Relaxed structures from a DFT study of these cases:
- tricarbonyl(trimethylenemethane)ruthenium adsorbed on a full inhibitor layer of 3-hexyne (bound by hexyne → C6H9* + ½ H2; 3.2 per nm²) on bare Ru(0001)
- the reaction Ru(tmm)(CO)3 → C7H5O3Ru* + H* (by C-H scission; Ru(tmm)(CO)3 = tricarbonyl(trimethylenemethane)ruthenium) at a full inhibitor layer of 3-hexyne (bound by hexyne → C6H9* + ½ H2; 3.2 per nm²) on bare Ru(0001)
- the reaction Ru(tmm)(CO)3 → Ru(tmm)(CO)2* + CO* (Ru(tmm)(CO)3 = tricarbonyl(trimethylenemethane)ruthenium) at a full inhibitor layer of 3-hexyne (bound by hexyne → C6H9* + ½ H2; 3.2 per nm²) on bare Ru(0001)
- tricarbonyl(trimethylenemethane)ruthenium adsorbed on a full inhibitor layer of 3-hexyne (bound by hexyne → C6H9* + ½ H2; 3.2 per nm²), less one molecule per cell, on bare Ru(0001)
- the reaction Ru(tmm)(CO)3 → Ru(tmm)(CO)2* + CO* (Ru(tmm)(CO)3 = tricarbonyl(trimethylenemethane)ruthenium) at a full inhibitor layer of 3-hexyne (bound by hexyne → C6H9* + ½ H2; 3.2 per nm²), less one molecule per cell, on bare Ru(0001)
- the reaction Ru(tmm)(CO)3 → C7H5O3Ru* + H* (by C-H scission; Ru(tmm)(CO)3 = tricarbonyl(trimethylenemethane)ruthenium) at a full inhibitor layer of 3-hexyne (bound by hexyne → C6H9* + ½ H2; 3.2 per nm²), less one molecule per cell, on bare Ru(0001)

They can include metastable forms and reference structures, such as a clean host or a free molecule. Learned potentials proposed many of the starting structures, and made any amorphous part.

A slab (C31H42O3Ru101), relaxed in r2SCAN+rVV10 with the first 50 atoms held:
177
Lattice="13.485 0 0 -6.7425 11.6784 0 0 0 27.5" pbc="T T F"
Ru 0 1.557 6
Ru 2.697 1.557 6
Ru 5.394 1.557 6
Ru 8.091 1.557 6
Ru 10.788 1.557 6
Ru -1.349 3.893 6
Ru 1.348 3.893 6
Ru 4.045 3.893 6
Ru 6.742 3.893 6
Ru 9.439 3.893 6
Ru -2.697 6.229 6
Ru 0 6.229 6
Ru 2.697 6.229 6
Ru 5.394 6.229 6
Ru 8.091 6.229 6
Ru -4.046 8.564 6
Ru -1.349 8.564 6
Ru 1.348 8.564 6
Ru 4.045 8.564 6
Ru 6.742 8.564 6
Ru -5.394 10.9 6
Ru -2.697 10.9 6
Ru 0 10.9 6
Ru 2.697 10.9 6
Ru 5.394 10.9 6
Ru 1.348 0.779 8.126
Ru 4.045 0.779 8.126
Ru 6.742 0.779 8.126
Ru 9.439 0.779 8.126
Ru 12.136 0.779 8.126
Ru 0 3.114 8.126
Ru 2.697 3.114 8.126
Ru 5.394 3.114 8.126
Ru 8.091 3.114 8.126
Ru 10.788 3.114 8.126
Ru -1.349 5.45 8.126
Ru 1.348 5.45 8.126
Ru 4.045 5.45 8.126
Ru 6.742 5.45 8.126
Ru 9.439 5.45 8.126
Ru -2.697 7.786 8.126
Ru 0 7.786 8.126
Ru 2.697 7.786 8.126
Ru 5.394 7.786 8.126
Ru 8.091 7.786 8.126
Ru -4.046 10.121 8.126
Ru -1.349 10.121 8.126
Ru 1.348 10.121 8.126
Ru 4.045 10.121 8.126
Ru 6.742 10.121 8.126
Ru 2.695 1.546 10.236
Ru 10.788 1.549 10.219
Ru -0.004 1.554 10.232
Ru -1.358 3.89 10.236
Ru 1.325 3.904 10.208
Ru 4.059 3.879 10.216
Ru 9.434 3.897 10.234
Ru 2.703 6.212 10.218
Ru -4.05 8.564 10.217
Ru 1.348 8.568 10.228
Ru 4.032 8.562 10.242
Ru 6.733 8.569 10.237
Ru -2.7 10.899 10.24
Ru 5.39 10.893 10.242
Ru 5.388 1.573 10.278
Ru 8.099 1.568 10.252
Ru 6.751 3.875 10.253
Ru -2.693 6.24 10.261
Ru -0.006 6.248 10.26
Ru 5.386 6.225 10.258
Ru 8.094 6.236 10.264
Ru -1.332 8.584 10.251
Ru -5.383 10.889 10.253
Ru 0.001 10.914 10.256
Ru 2.699 10.911 10.26
Ru 1.347 0.748 12.28
Ru 6.803 0.754 12.309
Ru 2.635 3.077 12.274
Ru -1.318 5.481 12.296
Ru 1.328 5.45 12.264
Ru 3.993 5.46 12.322
Ru 6.728 5.457 12.324
Ru 2.664 7.716 12.327
Ru 5.429 7.783 12.291
Ru 8.018 7.765 12.349
Ru 6.723 10.134 12.283
Ru -1.341 10.193 12.289
Ru 12.173 0.721 12.354
Ru 4.044 0.841 12.376
Ru 9.44 0.815 12.366
Ru 0.009 3.15 12.368
Ru 10.767 3.128 12.366
Ru 8.071 3.153 12.415
Ru 9.47 5.569 12.372
Ru -2.592 7.771 12.368
Ru -0.017 7.8 12.362
Ru 4.079 10.077 12.401
Ru -4.046 10.157 12.367
Ru 1.31 10.193 12.37
Ru 5.457 3.08 12.549
H 9.467 3.932 13.367
C -4.02 8.505 13.745
C -1.295 2.32 13.794
C 3.947 3.742 13.8
C 2.669 9.193 13.787
C 10.986 1.584 13.866
C -4.055 7.085 13.907
C 1.357 8.656 13.859
C 3.706 2.345 13.955
C 6.897 3.876 13.957
H 6.836 5.049 14.134
C 3.752 5.025 14.417
C -0.358 3.102 14.532
H 1.596 5.043 14.547
C 3.804 9.603 14.542
C -4.084 9.728 14.499
H -1.529 4.924 14.636
H 4.932 7.735 14.574
H 7.266 9.771 14.763
H 4.63 5.47 14.866
H 2.264 1.213 14.974
H 7.917 1.598 15.018
H 0.446 2.565 15.033
H -0.941 9.792 14.955
H -3.151 10.03 14.967
H 9.639 0.504 15.149
C 2.477 5.34 15.14
H 3.686 10.514 15.113
C 10.456 1.226 15.233
H 0.093 7.537 15.205
C 0.717 8.436 15.224
C 4.651 8.57 15.241
C 3.169 1.765 15.257
C 6.664 3.32 15.281
C -0.885 4.302 15.279
H 9.396 5.436 15.292
H 2.405 6.407 15.343
C 9.383 6.532 15.314
C -5.31 10.033 15.319
H 4.68 0.214 15.369
H 9.994 2.127 15.644
H 5.567 9.007 15.638
H -5.374 11.092 15.575
C 7.234 2.075 15.712
H -0.088 4.933 15.672
H 8.411 6.814 15.739
H -2.01 6.903 15.706
C -0.119 9.632 15.663
H 0.478 10.547 15.68
H 5.399 11.612 15.679
H 2.844 2.589 15.903
C 4.074 0.823 16.043
H 1.512 8.261 15.959
H -1.507 3.992 16.126
H 2.396 4.804 16.096
H 4.107 8.117 16.082
C 11.542 0.704 16.171
H 5.716 5.055 16.215
C -2.973 7.045 16.202
H 6.623 1.385 16.275
C 5.964 4.009 16.345
H -5.32 9.46 16.258
H -3.085 8.109 16.413
H 12.214 1.506 16.476
H 3.475 0.162 16.673
H 4.746 1.373 16.699
H -0.543 9.465 16.656
H 5.204 3.455 16.889
H 11.097 0.282 17.075
Ru 7.929 3.646 17.158
H -2.955 6.507 17.152
C 9.76 3.285 17.629
C 7.958 5.368 17.989
O 10.796 3.109 18.099
O 7.865 6.378 18.529
C 7.24 2.69 18.602
O 6.808 2.128 19.507
